Relaxed structures: R-3m Sb2Te3(0001) on C2221 Y3TaO7(110)

6 cells of Sb2Te3(0001) on 2 of Y3TaO7(110), with [10-10] along [001]; the film is strained by +0.1% and +0.0% in the plane and +0.0% along its normal. The learned potential PET-MAD placed the film on the substrate, for up to three pairs of terminations. DFT then relaxed up to 6 Å on each side of the interface, with the rest of the substrate held and the rest of the film rigid, and the same atoms of each slab alone.

The interface (84 O, 36 Sb, 12 Ta, 54 Te and 36 Y atoms), relaxed in r2SCAN+rVV10:
222
Lattice="0 7.4245 0 -12.8481 0 0 0 0 61.44" pbc="T T F"
O -9.116 2.911 6.606
O -2.692 2.911 6.606
O -6.574 3.998 7.78
O -0.15 3.998 7.78
O -6.636 7.154 7.766
O -0.212 7.154 7.766
O -9.013 5.577 7.875
O -2.589 5.577 7.875
O -10.273 0.383 8.045
O -3.849 0.383 8.045
Ta -8.492 3.655 8.078
Ta -2.068 3.655 8.078
Y -11.876 1.955 8.215
Y -5.452 1.955 8.215
Y -11.462 5.593 8.218
Y -5.038 5.593 8.218
Ta -8.443 7.366 8.403
Ta -2.019 7.366 8.403
O -7.814 1.823 8.749
O -1.39 1.823 8.749
O -10.462 3.604 8.827
O -4.038 3.604 8.827
O -8.434 7.16 10.247
O -2.01 7.16 10.247
O -11.773 1.746 10.344
O -5.349 1.746 10.344
O -8.305 3.871 10.281
O -1.881 3.871 10.281
O -11.733 5.653 10.4
O -5.309 5.653 10.4
Y -7.485 1.853 11.067
Y -1.061 1.853 11.067
Y -10.441 3.727 11.068
Y -4.017 3.727 11.068
Y -10.739 0 11.522
Y -4.315 0 11.522
Y -7.357 5.468 11.476
Y -0.933 5.468 11.476
O -9.542 1.867 12.093
O -3.118 1.867 12.093
O -9.446 5.568 12.147
O -3.022 5.568 12.147
O -6.532 0.188 12.351
O -0.108 0.188 12.351
O -6.658 3.405 12.447
O -0.234 3.405 12.447
O -10.857 7.236 13.845
O -4.433 7.236 13.845
O -6.94 5.568 13.931
O -0.516 5.568 13.931
O -10.906 4.02 13.996
O -4.482 4.02 13.996
Ta -12.794 0 14.346
Ta -6.37 0 14.346
Y -9.802 1.91 14.337
Y -3.378 1.91 14.337
Ta -12.786 3.712 14.334
Ta -6.362 3.712 14.334
Y -9.354 5.622 14.342
Y -2.93 5.622 14.342
O -8.249 0.308 14.683
O -1.825 0.308 14.683
O -12.216 1.856 14.748
O -5.792 1.856 14.748
O -8.299 3.524 14.834
O -1.875 3.524 14.834
O -12.498 7.117 16.232
O -6.074 7.117 16.232
O -12.624 3.9 16.328
O -6.2 3.9 16.328
O -9.71 1.856 16.532
O -3.286 1.856 16.532
O -9.627 5.568 16.591
O -3.203 5.568 16.591
Y -11.814 1.802 17.164
Y -5.39 1.802 17.164
Y -8.414 3.712 17.216
Y -1.99 3.712 17.216
Y -8.64 0 17.534
Y -2.216 0 17.534
Y -11.663 5.515 17.586
Y -5.239 5.515 17.586
O -7.426 1.856 18.158
O -1.002 1.856 18.158
O -7.343 5.568 18.217
O -0.919 5.568 18.217
O -10.853 0.188 18.422
O -4.429 0.188 18.422
O -10.979 3.405 18.518
O -4.555 3.405 18.518
O -8.759 7.233 19.907
O -2.333 7.231 19.923
O -8.769 3.963 19.957
O -2.341 3.96 19.963
O -11.253 5.564 20
O -4.822 5.566 19.998
Ta -10.697 0 20.381
Ta -4.277 0.004 20.383
Y -7.698 1.919 20.423
Y -1.274 1.917 20.436
Ta -10.63 3.712 20.401
Ta -4.21 3.712 20.401
Y -7.267 5.581 20.412
Y -0.848 5.578 20.422
O -10.139 1.839 20.799
O -3.706 1.841 20.799
O -12.583 0.269 20.906
O -6.167 0.275 20.874
O -12.556 3.491 20.876
O -6.135 3.494 20.864
O -10.312 7.073 22.241
O -3.947 7.091 22.253
O -10.384 3.885 22.411
O -3.973 3.888 22.401
O -7.724 2.084 22.608
O -1.295 2.086 22.633
O -7.623 5.435 22.578
O -1.192 5.431 22.604
Y -9.722 1.584 23.241
Y -3.322 1.609 23.25
Y -12.571 3.707 23.186
Y -6.171 3.712 23.194
Y -6.543 7.407 23.422
Y -0.14 7.408 23.449
Y -9.61 5.635 23.684
Y -3.231 5.629 23.681
O -11.739 1.77 23.988
O -5.333 1.797 23.988
O -11.764 5.635 24.193
O -5.369 5.61 24.181
O -8.553 0.033 24.333
O -2.216 0.035 24.333
Te -7.767 3.849 26.609
Te -3.268 3.851 26.656
Te -5.523 0.145 26.8
Te -11.952 3.735 26.817
Te -9.904 0.133 26.877
Te -1.118 0.135 26.897
Sb -5.54 5.084 28.293
Sb -1.181 5.044 28.444
Sb -7.678 1.313 28.488
Sb -9.842 5.059 28.487
Sb -11.942 1.319 28.599
Sb -3.364 1.302 28.587
Te -7.621 6.29 30.37
Te -3.426 6.282 30.38
Te -9.748 2.596 30.549
Te -5.512 2.585 30.468
Te -1.282 2.584 30.534
Te -11.928 6.233 30.505
Sb -9.797 0.092 32.454
Sb -5.514 0.092 32.454
Sb -1.232 0.092 32.454
Sb -11.938 3.805 32.454
Sb -7.656 3.805 32.454
Sb -3.373 3.805 32.454
Te -11.938 1.33 34.155
Te -7.656 1.33 34.155
Te -3.373 1.33 34.155
Te -9.797 5.042 34.155
Te -5.514 5.042 34.155
Te -1.232 5.042 34.155
Te -9.797 2.567 37.182
Te -5.514 2.567 37.182
Te -1.232 2.567 37.182
Te -11.938 6.279 37.182
Te -7.656 6.279 37.182
Te -3.373 6.279 37.182
Sb -9.797 0.092 38.883
Sb -5.514 0.092 38.883
Sb -1.232 0.092 38.883
Sb -11.938 3.805 38.883
Sb -7.656 3.805 38.883
Sb -3.373 3.805 38.883
Te -11.938 1.33 40.856
Te -7.656 1.33 40.856
Te -3.373 1.33 40.856
Te -9.797 5.042 40.856
Te -5.514 5.042 40.856
Te -1.232 5.042 40.856
Sb -9.797 2.567 42.829
Sb -5.514 2.567 42.829
Sb -1.232 2.567 42.829
Sb -11.938 6.279 42.829
Sb -7.656 6.279 42.829
Sb -3.373 6.279 42.829
Te -9.797 0.092 44.53
Te -5.514 0.092 44.53
Te -1.232 0.092 44.53
Te -11.938 3.805 44.53
Te -7.656 3.805 44.53
Te -3.373 3.805 44.53
Te -11.938 1.33 47.557
Te -7.656 1.33 47.557
Te -3.373 1.33 47.557
Te -9.797 5.042 47.557
Te -5.514 5.042 47.557
Te -1.232 5.042 47.557
Sb -9.797 2.567 49.258
Sb -5.514 2.567 49.258
Sb -1.232 2.567 49.258
Sb -11.938 6.279 49.258
Sb -7.656 6.279 49.258
Sb -3.373 6.279 49.258
Te -9.795 0.091 51.224
Te -5.512 0.091 51.224
Te -1.23 0.091 51.224
Te -11.936 3.804 51.224
Te -7.654 3.804 51.224
Te -3.371 3.804 51.224
Sb -11.934 1.329 53.195
Sb -7.652 1.329 53.195
Sb -3.369 1.329 53.195
Sb -9.793 5.041 53.195
Sb -5.51 5.041 53.195
Sb -1.228 5.041 53.195
Te -9.792 2.57 54.885
Te -5.51 2.57 54.885
Te -1.227 2.57 54.885
Te -11.934 6.282 54.885
Te -7.651 6.282 54.885
Te -3.368 6.282 54.885

The strained slab of R-3m Sb2Te3(0001) alone (36 Sb and 54 Te atoms), relaxed in r2SCAN+rVV10:
90
Lattice="0 7.4245 0 -12.8481 0 0 0 0 43.2" pbc="T T F"
Te -9.791 0.092 7.572
Te -5.504 0.09 7.569
Te -1.226 0.092 7.572
Te -11.934 3.805 7.572
Te -7.649 3.805 7.572
Te -3.366 3.803 7.573
Sb -11.933 1.334 9.262
Sb -7.646 1.333 9.26
Sb -3.366 1.334 9.263
Sb -9.791 5.046 9.262
Sb -5.507 5.046 9.262
Sb -1.226 5.046 9.262
Te -9.792 2.572 11.233
Te -5.506 2.575 11.234
Te -1.228 2.575 11.236
Te -11.931 6.283 11.234
Te -7.65 6.287 11.234
Te -3.368 6.282 11.234
Sb -9.794 0.098 13.2
Sb -5.511 0.098 13.2
Sb -1.228 0.098 13.2
Sb -11.935 3.81 13.2
Sb -7.652 3.81 13.2
Sb -3.37 3.81 13.2
Te -11.935 1.335 14.9
Te -7.652 1.335 14.9
Te -3.37 1.335 14.9
Te -9.794 5.048 14.9
Te -5.511 5.048 14.9
Te -1.228 5.048 14.9
Te -9.794 2.573 17.928
Te -5.511 2.573 17.928
Te -1.228 2.573 17.928
Te -11.935 6.285 17.928
Te -7.652 6.285 17.928
Te -3.37 6.285 17.928
Sb -9.794 0.098 19.628
Sb -5.511 0.098 19.628
Sb -1.228 0.098 19.628
Sb -11.935 3.81 19.628
Sb -7.652 3.81 19.628
Sb -3.37 3.81 19.628
Te -11.935 1.335 21.602
Te -7.652 1.335 21.602
Te -3.37 1.335 21.602
Te -9.794 5.048 21.602
Te -5.511 5.048 21.602
Te -1.228 5.048 21.602
Sb -9.794 2.573 23.575
Sb -5.511 2.573 23.575
Sb -1.228 2.573 23.575
Sb -11.935 6.285 23.575
Sb -7.652 6.285 23.575
Sb -3.37 6.285 23.575
Te -9.794 0.098 25.275
Te -5.511 0.098 25.275
Te -1.228 0.098 25.275
Te -11.935 3.81 25.275
Te -7.652 3.81 25.275
Te -3.37 3.81 25.275
Te -11.935 1.335 28.303
Te -7.652 1.335 28.303
Te -3.37 1.335 28.303
Te -9.794 5.048 28.303
Te -5.511 5.048 28.303
Te -1.228 5.048 28.303
Sb -9.794 2.573 30.003
Sb -5.511 2.573 30.003
Sb -1.228 2.573 30.003
Sb -11.935 6.285 30.003
Sb -7.652 6.285 30.003
Sb -3.37 6.285 30.003
Te -9.792 0.097 31.969
Te -5.509 0.097 31.969
Te -1.226 0.097 31.969
Te -11.933 3.809 31.969
Te -7.65 3.809 31.969
Te -3.368 3.809 31.969
Sb -11.931 1.334 33.941
Sb -7.648 1.334 33.941
Sb -3.365 1.334 33.941
Sb -9.789 5.047 33.941
Sb -5.507 5.047 33.941
Sb -1.224 5.047 33.941
Te -9.789 2.575 35.631
Te -5.506 2.575 35.631
Te -1.224 2.575 35.631
Te -11.93 6.288 35.631
Te -7.647 6.288 35.631
Te -3.365 6.288 35.631

The interface (84 O, 36 Sb, 12 Ta, 54 Te and 36 Y atoms), relaxed in r2SCAN+rVV10:
222
Lattice="0 7.4245 0 -12.8481 0 0 0 0 61.44" pbc="T T F"
O -10.548 3.737 6.881
O -4.124 3.737 6.881
O -7.382 1.874 7.03
O -0.958 1.874 7.03
O -7.415 5.501 7.238
O -0.991 5.501 7.238
Y -9.498 1.954 7.589
Y -3.074 1.954 7.589
Y -12.584 3.684 7.736
Y -6.16 3.684 7.736
Y -9.423 5.281 7.999
Y -2.999 5.281 7.999
Y -6.603 7.416 8.077
Y -0.179 7.416 8.077
O -11.543 1.722 8.649
O -5.119 1.722 8.649
O -11.442 5.785 8.619
O -5.018 5.785 8.619
O -8.778 0.171 8.857
O -2.354 0.171 8.857
O -8.801 3.376 9.013
O -2.377 3.376 9.013
O -6.569 3.981 10.395
O -0.145 3.981 10.395
O -6.606 7.205 10.392
O -0.182 7.205 10.392
O -9.032 5.548 10.466
O -2.607 5.548 10.466
Y -11.878 1.871 10.834
Y -5.454 1.871 10.834
Y -11.466 5.624 10.817
Y -5.042 5.624 10.817
Ta -8.446 3.713 10.886
Ta -2.022 3.713 10.886
Ta -8.531 7.417 10.861
Ta -2.107 7.417 10.861
O -10.393 0.242 11.307
O -3.969 0.242 11.307
O -7.907 1.852 11.272
O -1.483 1.852 11.272
O -10.393 3.516 11.355
O -3.97 3.516 11.355
O -8.177 7.117 12.745
O -1.753 7.117 12.745
O -8.303 3.9 12.841
O -1.879 3.9 12.841
O -11.813 1.856 13.046
O -5.388 1.856 13.046
O -11.73 5.568 13.104
O -5.306 5.568 13.104
Y -7.493 1.802 13.677
Y -1.069 1.802 13.677
Y -10.516 3.712 13.729
Y -4.092 3.712 13.729
Y -10.742 0 14.047
Y -4.318 0 14.047
Y -7.341 5.515 14.099
Y -0.917 5.515 14.099
O -9.528 1.856 14.672
O -3.105 1.856 14.672
O -9.446 5.568 14.73
O -3.022 5.568 14.73
O -6.532 0.188 14.935
O -0.108 0.188 14.935
O -6.658 3.405 15.031
O -0.234 3.405 15.031
O -10.857 7.236 16.429
O -4.433 7.236 16.429
O -6.94 5.568 16.515
O -0.516 5.568 16.515
O -10.906 4.02 16.579
O -4.482 4.02 16.579
Ta -12.794 0 16.929
Ta -6.37 0 16.929
Y -9.802 1.91 16.921
Y -3.378 1.91 16.921
Ta -12.786 3.712 16.917
Ta -6.362 3.712 16.917
Y -9.354 5.622 16.925
Y -2.93 5.622 16.925
O -8.249 0.308 17.267
O -1.825 0.308 17.267
O -12.216 1.856 17.332
O -5.792 1.856 17.332
O -8.299 3.524 17.417
O -1.875 3.524 17.417
O -12.498 7.117 18.815
O -6.074 7.117 18.815
O -12.624 3.9 18.911
O -6.2 3.9 18.911
O -9.69 1.823 19.111
O -3.29 1.832 19.102
O -9.605 5.572 19.177
O -3.188 5.583 19.161
Y -8.419 3.697 19.745
Y -1.975 3.715 19.741
Y -11.788 1.756 19.772
Y -5.385 1.754 19.766
Y -2.235 0.026 20.11
Y -11.675 5.553 20.194
Y -5.24 5.553 20.174
Y -8.698 7.414 20.221
O -0.977 1.956 20.82
O -7.423 1.909 20.884
O -0.948 5.449 20.916
O -7.364 5.458 20.923
O -10.836 0.147 20.979
O -4.42 0.151 20.974
O -4.3 3.442 20.988
O -10.706 3.46 20.98
O -2.239 7.368 22.312
O -11.339 5.532 22.515
O -4.884 5.528 22.501
O -8.701 7.253 22.512
Ta -10.711 3.652 22.83
Ta -4.291 3.651 22.832
Y -1.284 1.909 23.039
Y -7.7 1.85 23.09
Y -7.229 5.62 23.067
Y -0.91 5.711 23.072
Ta -10.695 7.365 23.144
Ta -4.194 7.379 23.06
O -8.882 4.09 23.204
O -2.446 4.072 23.157
O -10.134 1.85 23.3
O -3.752 1.859 23.339
O -12.591 0.327 23.391
O -6.099 0.253 23.438
O -12.504 3.41 23.446
O -6.112 3.438 23.424
O -3.354 6.668 24.495
O -10.262 6.716 24.752
Te -2.223 1.542 26.472
Te -6.644 1.553 26.49
Te -4.515 5.15 26.464
Te -8.576 5.254 26.491
Te -0.145 5.282 26.481
Te -10.841 1.599 26.562
Sb -6.566 3.996 28.146
Sb -2.28 3.993 28.104
Sb -4.425 0.241 28.229
Sb -8.701 0.3 28.186
Sb -0.124 0.318 28.182
Sb -10.829 3.966 28.244
Te -0.13 2.816 30.133
Te -6.536 6.511 30.146
Te -2.307 6.503 30.129
Te -4.377 2.733 30.188
Te -8.754 2.778 30.207
Te -10.857 6.518 30.223
Sb -10.846 1.552 32.154
Sb -6.564 1.552 32.154
Sb -2.281 1.552 32.154
Sb -8.705 5.264 32.154
Sb -4.422 5.264 32.154
Sb -0.14 5.264 32.154
Te -8.705 0.315 33.854
Te -4.422 0.315 33.854
Te -0.14 0.315 33.854
Te -10.846 4.027 33.854
Te -6.564 4.027 33.854
Te -2.281 4.027 33.854
Te -8.705 2.79 36.882
Te -4.422 2.79 36.882
Te -0.14 2.79 36.882
Te -10.846 6.502 36.882
Te -6.564 6.502 36.882
Te -2.281 6.502 36.882
Sb -10.846 1.552 38.582
Sb -6.564 1.552 38.582
Sb -2.281 1.552 38.582
Sb -8.705 5.264 38.582
Sb -4.422 5.264 38.582
Sb -0.14 5.264 38.582
Te -8.705 0.315 40.555
Te -4.422 0.315 40.555
Te -0.14 0.315 40.555
Te -10.846 4.027 40.555
Te -6.564 4.027 40.555
Te -2.281 4.027 40.555
Sb -8.705 2.79 42.528
Sb -4.422 2.79 42.528
Sb -0.14 2.79 42.528
Sb -10.846 6.502 42.528
Sb -6.564 6.502 42.528
Sb -2.281 6.502 42.528
Te -10.846 1.552 44.229
Te -6.564 1.552 44.229
Te -2.281 1.552 44.229
Te -8.705 5.264 44.229
Te -4.422 5.264 44.229
Te -0.14 5.264 44.229
Te -8.705 0.315 47.257
Te -4.422 0.315 47.257
Te -0.14 0.315 47.257
Te -10.846 4.027 47.257
Te -6.564 4.027 47.257
Te -2.281 4.027 47.257
Sb -8.705 2.79 48.957
Sb -4.422 2.79 48.957
Sb -0.14 2.79 48.957
Sb -10.846 6.502 48.957
Sb -6.564 6.502 48.957
Sb -2.281 6.502 48.957
Te -10.844 1.553 50.923
Te -6.561 1.553 50.923
Te -2.279 1.553 50.923
Te -8.703 5.265 50.923
Te -4.42 5.265 50.923
Te -0.138 5.265 50.923
Sb -8.701 0.316 52.894
Sb -4.418 0.316 52.894
Sb -0.135 0.316 52.894
Sb -10.842 4.028 52.894
Sb -6.559 4.028 52.894
Sb -2.277 4.028 52.894
Te -8.7 2.787 54.584
Te -4.418 2.787 54.584
Te -0.135 2.787 54.584
Te -10.842 6.499 54.584
Te -6.559 6.499 54.584
Te -2.276 6.499 54.584
